Relaxed structures: I-4 Cu2ZnGeTe4(100) on C2/m Ga2O3(100)

1 cell of Cu2ZnGeTe4(100) on 4 of Ga2O3(100), with [010] along [010]; the film is strained by +1.4% and −2.6% in the plane and +0.9% along its normal. The learned potential PET-MAD placed the film on the substrate, for up to three pairs of terminations. DFT then relaxed up to 6 Å on each side of the interface, with the rest of the substrate held and the rest of the film rigid, and the same atoms of each slab alone.

The interface (16 Cu, 64 Ga, 8 Ge, 96 O, 32 Te and 8 Zn atoms), relaxed in r2SCAN+rVV10:
224
Lattice="6.0793 0 0 0 11.6139 0 0 0 64" pbc="T T F"
O 1.518 1.219 7.578
O 4.557 1.219 7.578
O 1.52 4.522 7.597
O 4.559 4.522 7.597
O 1.518 7.026 7.578
O 4.557 7.026 7.578
O 1.52 10.329 7.597
O 4.559 10.329 7.597
Ga 3.038 5.777 7.855
Ga 6.077 5.777 7.855
Ga 3.038 11.584 7.855
Ga 6.077 11.584 7.855
Ga 1.519 2.866 8.456
Ga 4.559 2.866 8.456
Ga 1.519 8.673 8.456
Ga 4.559 8.673 8.456
O -0.001 2.855 9.518
O 3.039 2.855 9.518
O -0.001 8.661 9.518
O 3.039 8.661 9.518
O 0 5.8 9.746
O 3.04 5.8 9.746
O 0 11.607 9.746
O 3.04 11.607 9.746
Ga 1.52 5.769 10.761
Ga 4.559 5.769 10.761
Ga 1.52 11.575 10.761
Ga 4.559 11.575 10.761
Ga 3.038 2.958 11.466
Ga 6.077 2.958 11.466
Ga 3.038 8.765 11.466
Ga 6.077 8.765 11.466
O 1.518 4.153 11.601
O 4.558 4.153 11.601
O 1.518 9.96 11.601
O 4.558 9.96 11.601
O 1.519 1.573 11.671
O 4.559 1.573 11.671
O 1.519 7.38 11.671
O 4.559 7.38 11.671
O 0 2.749 13.49
O 3.04 2.749 13.49
O 0 8.556 13.49
O 3.04 8.556 13.49
O 0 0.141 13.578
O 3.04 0.141 13.578
O 0 5.948 13.578
O 3.04 5.948 13.578
Ga 1.52 1.353 13.658
Ga 4.559 1.353 13.658
Ga 1.52 7.16 13.658
Ga 4.559 7.16 13.658
Ga 0 4.341 14.466
Ga 3.04 4.341 14.466
Ga 0 10.148 14.466
Ga 3.04 10.148 14.466
O 1.52 4.299 15.505
O 4.559 4.299 15.505
O 1.52 10.106 15.505
O 4.559 10.106 15.505
O 1.52 1.485 15.588
O 4.559 1.485 15.588
O 1.52 7.292 15.588
O 4.559 7.292 15.588
Ga 0 1.442 16.627
Ga 3.04 1.442 16.627
Ga 0 7.249 16.627
Ga 3.04 7.249 16.627
Ga 1.52 4.431 17.435
Ga 4.559 4.431 17.435
Ga 1.52 10.237 17.435
Ga 4.559 10.237 17.435
O 0 5.643 17.515
O 3.04 5.643 17.515
O 0 11.45 17.515
O 3.04 11.45 17.515
O 0 3.035 17.603
O 3.04 3.035 17.603
O 0 8.842 17.603
O 3.04 8.842 17.603
O 1.52 4.206 19.431
O 4.559 4.206 19.431
O 1.52 10.013 19.431
O 4.559 10.013 19.431
O 1.52 1.599 19.519
O 4.559 1.599 19.519
O 1.52 7.406 19.519
O 4.559 7.406 19.519
Ga 0 2.811 19.599
Ga 3.04 2.811 19.599
Ga 0 8.618 19.599
Ga 3.04 8.618 19.599
Ga 1.52 5.799 20.407
Ga 4.559 5.799 20.407
Ga 1.52 11.606 20.407
Ga 4.559 11.606 20.407
O 0 5.756 21.446
O 3.04 5.756 21.446
O 0 11.563 21.446
O 3.04 11.563 21.446
O 0 2.942 21.53
O 3.04 2.942 21.53
O 0 8.749 21.53
O 3.04 8.749 21.53
Ga 1.52 2.9 22.568
Ga 4.559 2.9 22.568
Ga 1.52 8.707 22.568
Ga 4.559 8.707 22.568
Ga 0 0.081 23.376
Ga 3.04 0.081 23.376
Ga 0 5.888 23.376
Ga 3.04 5.888 23.376
O 1.52 1.293 23.456
O 4.559 1.293 23.456
O 1.52 4.492 23.544
O 4.559 4.492 23.544
O 1.52 7.1 23.456
O 4.559 7.1 23.456
O 1.52 10.299 23.544
O 4.559 10.299 23.544
O 0 3.079 25.423
O 3.039 3.082 25.433
O 0.005 5.663 25.364
O 3.036 5.664 25.369
O 0.007 8.892 25.436
O 3.039 8.891 25.445
O 0.001 11.471 25.365
O 3.041 11.471 25.367
Ga 1.518 4.279 25.55
Ga 4.561 4.279 25.547
Ga 1.523 10.09 25.558
Ga 4.563 10.083 25.556
Ga 3.04 1.469 26.276
Ga 6.079 1.47 26.272
Ga 0.018 7.276 26.277
Ga 3.032 7.274 26.291
O 1.518 1.436 27.294
O 4.561 1.437 27.295
O 1.519 7.249 27.321
O 4.57 7.249 27.274
O 1.514 4.364 27.498
O 4.567 4.357 27.489
O 1.525 10.198 27.511
O 4.57 10.2 27.505
Ga 3.044 4.354 28.536
Ga 6.076 4.362 28.559
Ga 0.006 10.176 28.569
Ga 3.05 10.179 28.562
Ga 1.52 1.454 29.18
Ga 4.561 1.454 29.182
Ga 1.529 7.266 29.238
Ga 4.571 7.273 29.153
O 3.037 2.712 29.425
O 6.078 2.716 29.446
O 3.063 6.011 29.371
O 6.063 6.003 29.434
O 3.067 8.531 29.42
O 6.078 8.529 29.441
O 0.003 0.206 29.461
O 3.043 0.206 29.457
Te 3.663 4.796 32.349
Te 1.727 6.929 32.294
Zn 5.792 5.848 33.735
Ge 2.291 2.938 33.854
Cu 2.441 8.537 34.028
Cu 0.611 1.238 34.124
Te 1.382 10.584 35.039
Te 4.422 1.843 35.085
Te 4.444 7.609 35.193
Te 1.27 4.711 35.501
Zn 2.95 0.36 36.681
Cu 2.929 6.221 36.706
Ge 5.951 9.126 36.711
Cu 5.807 3.172 36.766
Te 1.302 1.798 38.236
Te 4.396 4.733 38.166
Te 1.425 7.602 38.222
Te 4.416 10.544 38.291
Cu 5.926 0.363 39.741
Ge 2.885 3.265 39.739
Zn 5.922 6.167 39.74
Cu 2.886 9.074 39.736
Te 4.465 1.795 41.245
Te 1.357 10.54 41.189
Te 1.377 4.737 41.314
Te 4.341 7.605 41.259
Zn 2.883 0.36 42.763
Cu 5.926 3.267 42.758
Cu 2.886 6.17 42.764
Ge 5.924 9.072 42.761
Te 4.396 4.733 44.211
Te 1.302 1.798 44.282
Te 1.425 7.602 44.267
Te 4.416 10.544 44.336
Cu 5.926 0.363 45.786
Ge 2.885 3.265 45.784
Zn 5.922 6.167 45.785
Cu 2.886 9.074 45.781
Te 1.357 10.54 47.234
Te 4.465 1.795 47.29
Te 4.341 7.605 47.304
Te 1.377 4.737 47.359
Zn 2.883 0.36 48.808
Cu 5.926 3.267 48.804
Cu 2.886 6.17 48.809
Ge 5.924 9.072 48.807
Te 1.302 1.798 50.327
Te 4.396 4.733 50.257
Te 1.425 7.602 50.313
Te 4.416 10.544 50.382
Ge 2.87 3.306 51.845
Cu 2.991 8.992 51.769
Cu 5.858 0.445 51.863
Zn 5.87 6.154 51.869
Te 1.448 10.532 53.04
Te 4.36 1.817 53.406
Te 4.404 7.66 53.446
Te 1.349 4.736 53.508
Cu 2.111 7.05 54.385
Cu 0.392 2.616 54.55
Ge 0.439 8.747 54.68
Zn 2.94 0.096 54.815
Te 5.128 10.597 56.213
Te 0.97 1.051 56.415

The strained slab of I-4 Cu2ZnGeTe4(100) alone (16 Cu, 8 Ge, 32 Te and 8 Zn atoms), relaxed in r2SCAN+rVV10:
64
Lattice="6.0793 0 0 0 11.6139 0 0 0 38.4" pbc="T T F"
Te 1.786 6.886 7.089
Te 3.701 4.782 7.266
Zn 5.878 5.898 8.635
Ge 2.306 2.928 8.8
Cu 2.399 8.444 8.921
Cu 0.638 1.217 9.117
Te 4.437 1.837 10.03
Te 1.405 10.535 9.964
Te 4.456 7.601 10.093
Te 1.293 4.719 10.421
Zn 2.958 0.342 11.606
Cu 2.956 6.223 11.625
Ge 5.957 9.107 11.636
Cu 5.838 3.174 11.69
Te 4.415 4.727 13.091
Te 1.443 7.596 13.147
Te 1.32 1.792 13.161
Te 4.435 10.538 13.216
Cu 5.944 0.357 14.666
Ge 2.903 3.259 14.664
Zn 5.941 6.161 14.665
Cu 2.905 9.068 14.661
Te 1.375 10.534 16.114
Te 4.483 1.789 16.17
Te 1.395 4.731 16.238
Te 4.36 7.599 16.184
Zn 2.901 0.354 17.688
Cu 5.944 3.261 17.683
Cu 2.904 6.164 17.689
Ge 5.943 9.065 17.686
Te 4.415 4.727 19.136
Te 1.32 1.792 19.207
Te 1.443 7.596 19.192
Te 4.435 10.538 19.261
Cu 5.944 0.357 20.711
Ge 2.903 3.259 20.709
Zn 5.941 6.161 20.71
Cu 2.905 9.068 20.706
Te 4.483 1.789 22.215
Te 4.36 7.599 22.229
Te 1.375 10.534 22.159
Te 1.395 4.731 22.284
Zn 2.901 0.354 23.733
Cu 5.944 3.261 23.729
Cu 2.904 6.164 23.734
Ge 5.943 9.065 23.732
Te 4.415 4.727 25.181
Te 1.443 7.596 25.238
Te 1.32 1.792 25.252
Te 4.435 10.538 25.306
Cu 3.01 8.985 26.693
Cu 5.877 0.438 26.788
Ge 2.889 3.3 26.769
Zn 5.888 6.147 26.794
Te 1.466 10.525 27.965
Te 4.378 1.81 28.331
Te 1.367 4.73 28.433
Te 4.422 7.654 28.371
Cu 2.13 7.044 29.309
Cu 0.41 2.61 29.475
Ge 0.458 8.74 29.605
Zn 2.958 0.089 29.74
Te 5.146 10.59 31.138
Te 0.989 1.044 31.34

The interface (16 Cu, 64 Ga, 8 Ge, 96 O, 32 Te and 8 Zn atoms), relaxed in r2SCAN+rVV10:
224
Lattice="6.0793 0 0 0 11.6139 0 0 0 64" pbc="T T F"
O 1.518 1.219 7.323
O 4.557 1.219 7.323
O 1.52 4.522 7.341
O 4.559 4.522 7.341
O 1.518 7.026 7.323
O 4.557 7.026 7.323
O 1.52 10.329 7.341
O 4.559 10.329 7.341
Ga 3.038 5.777 7.6
Ga 6.077 5.777 7.6
Ga 3.038 11.584 7.6
Ga 6.077 11.584 7.6
Ga 1.519 2.866 8.201
Ga 4.559 2.866 8.201
Ga 1.519 8.673 8.201
Ga 4.559 8.673 8.201
O -0.001 2.855 9.263
O 3.039 2.855 9.263
O -0.001 8.661 9.263
O 3.039 8.661 9.263
O 0 5.8 9.491
O 3.04 5.8 9.491
O 0 11.607 9.491
O 3.04 11.607 9.491
Ga 1.52 5.769 10.505
Ga 4.559 5.769 10.505
Ga 1.52 11.575 10.505
Ga 4.559 11.575 10.505
Ga 3.038 2.958 11.211
Ga 6.077 2.958 11.211
Ga 3.038 8.765 11.211
Ga 6.077 8.765 11.211
O 1.518 4.153 11.346
O 4.558 4.153 11.346
O 1.518 9.96 11.346
O 4.558 9.96 11.346
O 1.519 1.573 11.416
O 4.559 1.573 11.416
O 1.519 7.38 11.416
O 4.559 7.38 11.416
O 0 2.749 13.235
O 3.04 2.749 13.235
O 0 8.556 13.235
O 3.04 8.556 13.235
O 0 0.141 13.323
O 3.04 0.141 13.323
O 0 5.948 13.323
O 3.04 5.948 13.323
Ga 1.52 1.353 13.403
Ga 4.559 1.353 13.403
Ga 1.52 7.16 13.403
Ga 4.559 7.16 13.403
Ga 0 4.341 14.21
Ga 3.04 4.341 14.21
Ga 0 10.148 14.21
Ga 3.04 10.148 14.21
O 1.52 4.299 15.249
O 4.559 4.299 15.249
O 1.52 10.106 15.249
O 4.559 10.106 15.249
O 1.52 1.485 15.333
O 4.559 1.485 15.333
O 1.52 7.292 15.333
O 4.559 7.292 15.333
Ga 0 1.442 16.372
Ga 3.04 1.442 16.372
Ga 0 7.249 16.372
Ga 3.04 7.249 16.372
Ga 1.52 4.431 17.18
Ga 4.559 4.431 17.18
Ga 1.52 10.237 17.18
Ga 4.559 10.237 17.18
O 0 3.035 17.348
O 3.04 3.035 17.348
O 0 5.643 17.259
O 3.04 5.643 17.259
O 0 8.842 17.348
O 3.04 8.842 17.348
O 0 11.45 17.259
O 3.04 11.45 17.259
O 1.52 4.206 19.176
O 4.559 4.206 19.176
O 1.52 10.013 19.176
O 4.559 10.013 19.176
O 1.52 1.599 19.264
O 4.559 1.599 19.264
Ga 0 2.811 19.344
Ga 3.04 2.811 19.344
O 1.52 7.406 19.264
O 4.559 7.406 19.264
Ga 0 8.618 19.344
Ga 3.04 8.618 19.344
Ga 1.52 5.799 20.152
Ga 4.559 5.799 20.152
Ga 1.52 11.606 20.152
Ga 4.559 11.606 20.152
O 0 5.756 21.191
O 3.04 5.756 21.191
O 0 11.563 21.191
O 3.04 11.563 21.191
O 0 2.942 21.274
O 3.04 2.942 21.274
O 0 8.749 21.274
O 3.04 8.749 21.274
Ga 1.52 2.9 22.313
Ga 4.559 2.9 22.313
Ga 1.52 8.707 22.313
Ga 4.559 8.707 22.313
Ga 0 0.081 23.121
Ga 3.04 0.081 23.121
Ga 0 5.888 23.121
Ga 3.04 5.888 23.121
O 1.52 1.293 23.201
O 4.559 1.293 23.201
O 1.52 7.1 23.201
O 4.559 7.1 23.201
O 1.52 4.492 23.289
O 4.559 4.492 23.289
O 1.52 10.299 23.289
O 4.559 10.299 23.289
O 3.039 5.664 25.108
O 6.079 5.664 25.109
O 3.044 11.473 25.113
O 6.078 11.473 25.115
O 3.043 3.082 25.187
O 6.077 3.082 25.194
O 0 8.892 25.179
O 3.041 8.891 25.172
Ga 1.52 4.275 25.299
Ga 4.559 4.28 25.301
Ga 1.522 10.09 25.298
Ga 4.56 10.089 25.3
Ga 3.052 1.469 26.037
Ga 6.073 1.466 26.043
Ga 3.038 7.278 26.013
Ga 6.078 7.277 26.018
O 1.525 1.434 27.037
O 1.521 7.245 27.035
O 4.556 7.245 27.035
O 4.56 1.435 27.071
O 1.521 4.397 27.244
O 4.555 4.395 27.25
O 1.528 10.174 27.244
O 4.559 10.177 27.249
Ga 0 4.372 28.296
Ga 3.036 4.372 28.308
Ga 0.006 10.174 28.297
Ga 3.042 10.177 28.309
Ga 1.528 1.458 28.924
Ga 1.518 7.271 28.92
Ga 4.558 7.269 28.92
Ga 4.561 1.468 28.987
O 0.022 0.203 29.161
O 3.034 0.195 29.202
O 0.013 2.726 29.164
O 3.032 2.719 29.156
O 3.034 6.012 29.211
O 6.075 6.019 29.183
O 0 8.525 29.176
O 3.04 8.522 29.179
Te 1.191 4.31 31.999
Te 4.85 0.974 32.08
Ge 6.001 2.7 33.547
Cu 3.197 0.452 33.791
Zn 2.769 4.93 33.807
Cu 5.968 8.495 34.739
Te 4.281 10.156 35.119
Te 1.463 1.376 35.249
Te 1.678 6.973 35.195
Te 4.627 4.166 35.311
Cu 3.002 2.787 36.738
Cu 0 5.761 36.708
Zn 6 11.451 36.706
Ge 2.998 8.586 36.797
Te 1.451 4.234 38.196
Te 4.435 1.298 38.267
Te 4.559 7.103 38.252
Te 1.471 10.044 38.321
Ge 6.018 2.765 39.769
Zn 2.977 5.667 39.77
Cu 6.02 8.575 39.766
Cu 2.98 11.478 39.772
Te 4.49 10.04 41.219
Te 1.519 1.296 41.275
Te 4.51 4.238 41.344
Te 1.396 7.106 41.289
Cu 2.98 2.768 42.789
Cu 6.02 5.671 42.794
Ge 2.979 8.572 42.792
Zn 6.017 11.474 42.793
Te 1.451 4.234 44.242
Te 4.435 1.298 44.312
Te 4.559 7.103 44.298
Te 1.471 10.044 44.367
Ge 6.018 2.765 45.814
Zn 2.977 5.667 45.816
Cu 6.02 8.575 45.812
Cu 2.98 11.478 45.817
Te 1.519 1.296 47.32
Te 1.396 7.106 47.335
Te 4.49 10.04 47.264
Te 4.51 4.238 47.389
Cu 2.98 2.768 48.834
Cu 6.02 5.671 48.84
Ge 2.979 8.572 48.837
Zn 6.017 11.474 48.838
Te 1.451 4.234 50.287
Te 4.559 7.103 50.343
Te 4.435 1.298 50.357
Te 1.471 10.044 50.412
Ge 5.999 2.778 51.821
Zn 2.99 5.648 51.893
Cu 6.012 8.586 51.869
Cu 2.919 11.568 51.911
Te 4.371 9.958 53.299
Te 1.224 1.16 53.416
Te 1.462 7.167 53.377
Te 4.712 4.373 53.473
Cu 2.998 2.723 53.81
Cu 5.745 6.303 54.834
Zn 0.164 10.695 54.792
Ge 3.014 8.489 55.081
Te 1.742 10.119 56.609
Te 4.269 6.965 56.65

The strained slab of I-4 Cu2ZnGeTe4(100) alone (16 Cu, 8 Ge, 32 Te and 8 Zn atoms), relaxed in r2SCAN+rVV10:
64
Lattice="6.0793 0 0 0 11.6139 0 0 0 38.4" pbc="T T F"
Te 4.715 1.11 6.899
Te 1.227 4.284 6.965
Ge 5.987 2.648 8.418
Cu 3.281 0.378 8.738
Zn 2.649 4.943 8.9
Te 1.612 7.161 9.924
Te 4.417 10.05 9.981
Te 1.482 1.324 10.122
Te 4.641 4.141 10.204
Cu 5.383 7.829 10.648
Cu 0.07 5.733 11.549
Cu 2.984 2.774 11.606
Ge 2.978 8.603 11.624
Zn 5.998 11.447 11.589
Te 4.437 1.306 13.146
Te 1.452 4.241 13.075
Te 4.561 7.11 13.131
Te 1.473 10.052 13.2
Ge 6.02 2.773 14.648
Zn 2.979 5.675 14.649
Cu 6.022 8.582 14.645
Cu 2.982 11.485 14.651
Te 4.492 10.048 16.098
Te 1.521 1.303 16.154
Te 4.512 4.245 16.223
Te 1.397 7.113 16.169
Cu 2.982 2.775 17.668
Cu 6.021 5.678 17.673
Ge 2.981 8.58 17.671
Zn 6.018 11.482 17.672
Te 1.452 4.241 19.121
Te 4.437 1.306 19.191
Te 4.561 7.11 19.177
Te 1.473 10.052 19.246
Ge 6.02 2.773 20.693
Zn 2.979 5.675 20.695
Cu 6.022 8.582 20.691
Cu 2.982 11.485 20.696
Te 4.492 10.048 22.143
Te 1.521 1.303 22.199
Te 1.397 7.113 22.214
Te 4.512 4.245 22.268
Cu 2.982 2.775 23.713
Cu 6.021 5.678 23.718
Ge 2.981 8.58 23.716
Zn 6.018 11.482 23.717
Te 4.437 1.306 25.236
Te 1.452 4.241 25.166
Te 4.561 7.11 25.222
Te 1.473 10.052 25.291
Ge 6.001 2.786 26.7
Cu 6.014 8.594 26.748
Zn 2.991 5.656 26.772
Cu 2.921 11.576 26.791
Te 4.373 9.966 28.178
Te 1.225 1.167 28.295
Te 1.464 7.174 28.257
Te 4.714 4.381 28.352
Cu 3 2.731 28.689
Cu 5.747 6.311 29.714
Zn 0.166 10.703 29.671
Ge 3.016 8.497 29.96
Te 4.271 6.972 31.529
Te 1.744 10.127 31.488
